Relaxed structures from a DFT study of an O vacancy holding one H in amorphous In-Ga-Zn oxide (In:Ga:Zn = 2:3:1)

They can include metastable forms and reference structures, such as a clean host or a free molecule. Learned potentials proposed many of the starting structures, and made any amorphous part.

A periodic cell (Ga36HIn24O101Zn12, charge +1), relaxed in HSE06:
174
Lattice="13.0269 0 0 0 13.0269 0 0 0 13.0269" pbc="T T T"
O 0.764 0.559 0.057
O 9.57 1.731 0.084
Ga 9.574 8.825 0.081
O 6.702 6.622 0.21
Ga 3.647 9.529 0.153
O 3.173 7.745 0.395
O 11.282 9.629 0.363
Ga 9.981 0.063 0.646
Ga 1.727 12.007 0.676
O 8.579 11.986 0.882
O 3.259 12.939 0.877
In 4.579 3.666 1.176
O 6.19 2.275 1.301
In 9.959 3.43 1.33
Zn 7.104 8.81 1.307
O 12.038 2.948 1.379
Ga 12.603 4.804 1.423
O 0.575 6.398 1.398
O 2.642 2.978 1.466
Ga 4.925 12.183 1.454
O 3.929 10.462 1.72
O 9.215 8.156 1.771
In 12.708 1.02 1.922
Ga 6.578 6.165 1.999
O 0.459 11.739 1.957
O 10.857 5.225 2.178
Zn 3.867 7.351 2.203
In 12.387 9.991 2.156
O 10.813 0.325 2.292
Ga 7.279 11.734 2.275
O 5.842 7.837 2.445
O 8.186 5.533 2.523
O 5.386 4.916 2.678
Ga 9.691 6.595 2.701
O 8.673 2.634 2.769
O 0.98 8.976 2.885
O 5.008 0.451 2.989
Ga 6.657 1.569 2.974
O 2.921 5.905 3.034
O 7.489 9.98 3.049
H 4.201 0.972 3.064
Ga 1.801 3.076 3.072
O 0.5 4.351 3.154
O 1.101 1.366 3.349
In 1.107 6.87 3.389
O 10.778 10.25 3.437
O 7.796 0.099 3.493
In 2.682 10.234 3.477
Ga 9.132 9.394 3.721
O 3.604 8.42 3.846
In 9.715 1.198 3.966
Zn 5.587 9.25 3.967
In 7.967 4.098 4.132
Ga 4.118 4.996 4.066
O 12.261 6.552 4.111
O 9.611 7.668 4.244
O 6.234 2.802 4.292
O 3.211 3.371 4.298
In 11.798 4.516 4.332
O 4.593 10.856 4.541
O 11.252 2.467 4.655
O 1.539 11.195 4.854
O 9.814 4.846 4.95
In 1.138 0.205 5.102
Zn 11.5 7.911 5.094
Zn 11.233 11.195 5.059
O 7.201 5.637 5.24
O 3.273 0.517 5.313
O 8.761 10.173 5.491
O 8.549 2.285 5.583
O 1.656 7.165 5.556
Ga 3.455 7.732 5.581
Ga 4.616 12.342 5.554
O 9.906 12.739 5.606
O 4.358 5.888 5.66
Ga 3.143 2.282 5.789
Zn 9.027 6.421 5.894
O 5.308 8.32 5.922
O 12.409 12.553 5.88
O 6.199 0.165 5.97
O 12.059 9.584 5.99
In 7.952 12.112 5.959
O 1.356 2.046 6.205
In 6.598 2.207 6.272
Ga 6.221 6.686 6.318
In 10.207 3.218 6.407
In 1.044 10.056 6.543
O 12.183 4.38 6.631
O 10.715 7.199 6.749
O 2.969 9.224 6.698
O 4.529 2.725 6.936
Ga 11.122 0.154 7.024
O 7.775 7.553 6.968
Ga 7.988 9.31 6.977
O 2.033 4.547 7.055
O 6.559 10.473 7.123
Ga 0.594 3.377 7.196
Ga 1.516 6.317 7.166
Ga 4.749 9.753 7.15
O 4.284 11.645 7.383
In 4.065 4.849 7.686
O 10.961 1.79 7.757
O 9.477 4.668 7.793
In 11.097 8.921 7.836
O 5.891 5.822 7.945
O 1.262 11.705 7.87
O 3.118 6.741 8.034
O 8.148 12.641 8.063
O 7.107 2.818 8.217
In 11.291 5.767 8.15
O 9.228 9.666 8.328
O 0.227 6.731 8.364
Zn 6.184 11.891 8.531
O 11.206 11.918 8.454
Ga 2.934 12.143 8.542
O 12.968 9.506 8.566
O 2.894 0.99 8.701
Ga 4.516 1.949 8.74
O 4.795 9.095 8.942
O 0.436 2.904 8.953
Ga 8.241 4.078 8.987
Ga 12.907 11.554 9.119
O 5.642 0.634 9.184
O 4.164 3.613 9.393
Ga 3.597 7.779 9.437
In 9.302 11.481 9.424
Zn 11.143 2.62 9.513
O 10.835 7.492 9.498
In 7.644 1.178 9.551
Ga 6.406 6.483 9.574
Ga 1.458 1.57 9.685
Ga 0.354 8.028 9.681
O 11.553 4.724 9.948
O 9.191 2.736 9.975
O 0.337 0.151 10.085
O 7.222 8.053 10.082
O 7.613 5.272 10.238
Zn 9.161 8.367 10.168
O 2.114 8.567 10.237
O 6.804 10.936 10.196
O 3.022 11.444 10.18
O 4.729 6.671 10.418
Ga 5.949 9.361 10.431
O 0.01 10.713 10.846
O 8.668 12.847 10.845
O 10.031 10.119 10.923
Ga 1.862 10.322 10.896
In 0.21 3.906 11.046
O 1.816 5.314 11.14
O 11.909 2.245 11.249
O 1.874 2.486 11.248
In 3.49 4.069 11.264
In 11.261 6.314 11.349
O 7.085 2.152 11.422
O 12.937 7.613 11.405
Ga 12.53 0.628 11.694
Ga 8.791 2.723 11.797
Ga 11.493 10.653 11.873
O 9.568 7.31 11.998
O 4.991 9.124 12.001
Zn 8.104 5.87 12.15
In 7.5 11.6 12.107
O 4.33 2.395 12.363
Zn 4.926 6.927 12.386
O 11.307 12.441 12.433
Ga 5.908 1.49 12.628
O 9.124 4.315 12.637
O 12.383 5.048 12.586
In 1.413 6.702 12.613
O 2.068 10.429 12.719
O 4.234 5.148 12.838
O 7.907 9.6 12.8
O 5.823 12.699 12.77
Zn 2.6 1.613 13.022
